Relaxed structures: P63/mmc Ru(0001) on Fm-3m PmPo(100)

10 cells of Ru(0001) on 3 of PmPo(100), with [1-100] along [011]; the film is strained by +1.2% and −2.7% in the plane and +0.5% along its normal. The learned potential PET-MAD placed the film on the substrate, for up to three pairs of terminations. DFT then relaxed up to 6 Å on each side of the interface, with the rest of the substrate held and the rest of the film rigid, and the same atoms of each slab alone.

The interface (Pm12Po12Ru60), relaxed in r2SCAN+rVV10:
84
Lattice="4.5509 0 0 0 13.6526 0 0 0 38.4" pbc="T T F"
Po 0.013 4.548 7.258
Po 0.013 9.099 7.258
Po 0.013 13.65 7.258
Pm 2.294 2.276 7.863
Pm 2.294 6.827 7.863
Pm 2.294 11.378 7.863
Pm 0.011 0.002 10.744
Pm 0.011 4.553 10.744
Pm 0.011 9.104 10.744
Po 2.282 2.277 11.006
Po 2.282 6.828 11.006
Po 2.282 11.379 11.006
Pm 2.291 2.256 14.139
Po 0.016 4.548 14.17
Pm 2.29 6.841 14.165
Po 0.015 9.099 14.167
Pm 2.29 11.355 14.221
Po 0.015 13.633 14.173
Po 2.334 2.27 17.287
Po 2.329 6.807 17.349
Po 2.322 11.367 17.474
Pm 0.057 0.018 17.932
Pm 0.054 9.063 17.9
Pm 0.063 4.535 17.978
Ru 2.284 2.052 20.406
Ru 2.287 7.519 20.405
Ru 2.295 10.229 20.409
Ru 2.305 12.991 20.436
Ru 0.023 0.702 20.532
Ru 0.019 3.394 20.508
Ru 2.305 4.775 20.454
Ru 0.01 6.166 20.471
Ru 0.018 8.877 20.542
Ru 0.006 11.605 20.458
Ru 3.009 0.682 22.54
Ru 3.013 3.426 22.547
Ru 0.746 4.793 22.548
Ru 3.022 6.143 22.539
Ru 3.008 8.88 22.531
Ru 3.031 11.611 22.527
Ru 0.757 2.055 22.591
Ru 0.756 7.505 22.58
Ru 0.755 10.259 22.57
Ru 0.751 12.956 22.556
Ru 0.006 0.682 24.671
Ru 2.287 2.054 24.68
Ru 0.005 3.421 24.676
Ru 2.287 4.788 24.677
Ru 0.003 6.149 24.677
Ru 2.288 7.507 24.678
Ru 0.007 8.881 24.667
Ru 2.289 10.253 24.678
Ru 0.001 11.608 24.675
Ru 2.29 12.965 24.678
Ru 3.025 0.687 26.84
Ru 0.749 2.052 26.84
Ru 3.025 3.418 26.84
Ru 0.749 4.783 26.84
Ru 3.025 6.148 26.84
Ru 0.749 7.513 26.84
Ru 3.025 8.879 26.84
Ru 0.749 10.244 26.84
Ru 3.025 11.609 26.84
Ru 0.749 12.975 26.84
Ru 0.007 0.688 28.996
Ru 2.283 2.053 28.996
Ru 0.007 3.418 28.996
Ru 2.283 4.784 28.996
Ru 0.007 6.149 28.996
Ru 2.283 7.514 28.996
Ru 0.007 8.879 28.996
Ru 2.283 10.245 28.996
Ru 0.007 11.61 28.996
Ru 2.283 12.975 28.996
Ru 3.019 0.688 31.06
Ru 0.744 2.053 31.06
Ru 3.019 3.418 31.06
Ru 0.744 4.784 31.06
Ru 3.019 6.149 31.06
Ru 0.744 7.514 31.06
Ru 3.019 8.879 31.06
Ru 0.744 10.245 31.06
Ru 3.019 11.61 31.06
Ru 0.744 12.975 31.06

The strained slab of P63/mmc Ru(0001) alone (Ru60), relaxed in r2SCAN+rVV10:
60
Lattice="4.5509 0 0 0 13.6526 0 0 0 24" pbc="T T F"
Ru 0.014 0.697 6.71
Ru 2.29 2.062 6.71
Ru 0.014 3.428 6.71
Ru 2.29 4.793 6.71
Ru 0.014 6.158 6.71
Ru 2.29 7.523 6.71
Ru 0.014 8.889 6.71
Ru 2.29 10.254 6.71
Ru 0.014 11.619 6.71
Ru 2.29 12.984 6.71
Ru 3.026 0.697 8.768
Ru 0.75 2.062 8.768
Ru 3.026 3.427 8.768
Ru 0.75 4.793 8.768
Ru 3.026 6.158 8.768
Ru 0.75 7.523 8.768
Ru 3.026 8.888 8.768
Ru 0.75 10.254 8.768
Ru 3.026 11.619 8.768
Ru 0.75 12.984 8.768
Ru 0.012 0.697 10.902
Ru 2.288 2.062 10.902
Ru 0.012 3.428 10.902
Ru 2.288 4.793 10.902
Ru 0.012 6.158 10.902
Ru 2.288 7.523 10.902
Ru 0.012 8.889 10.902
Ru 2.288 10.254 10.902
Ru 0.012 11.619 10.902
Ru 2.288 12.984 10.902
Ru 3.031 0.697 13.063
Ru 0.755 2.062 13.063
Ru 3.031 3.428 13.063
Ru 0.755 4.793 13.063
Ru 3.031 6.158 13.063
Ru 0.755 7.523 13.063
Ru 3.031 8.889 13.063
Ru 0.755 10.254 13.063
Ru 3.031 11.619 13.063
Ru 0.755 12.984 13.063
Ru 0.013 0.698 15.22
Ru 2.289 2.063 15.22
Ru 0.013 3.428 15.22
Ru 2.289 4.793 15.22
Ru 0.013 6.159 15.22
Ru 2.289 7.524 15.22
Ru 0.013 8.889 15.22
Ru 2.289 10.255 15.22
Ru 0.013 11.62 15.22
Ru 2.289 12.985 15.22
Ru 3.025 0.698 17.283
Ru 0.75 2.063 17.283
Ru 3.025 3.428 17.283
Ru 0.75 4.793 17.283
Ru 3.025 6.159 17.283
Ru 0.75 7.524 17.283
Ru 3.025 8.889 17.283
Ru 0.75 10.255 17.283
Ru 3.025 11.62 17.283
Ru 0.75 12.985 17.283
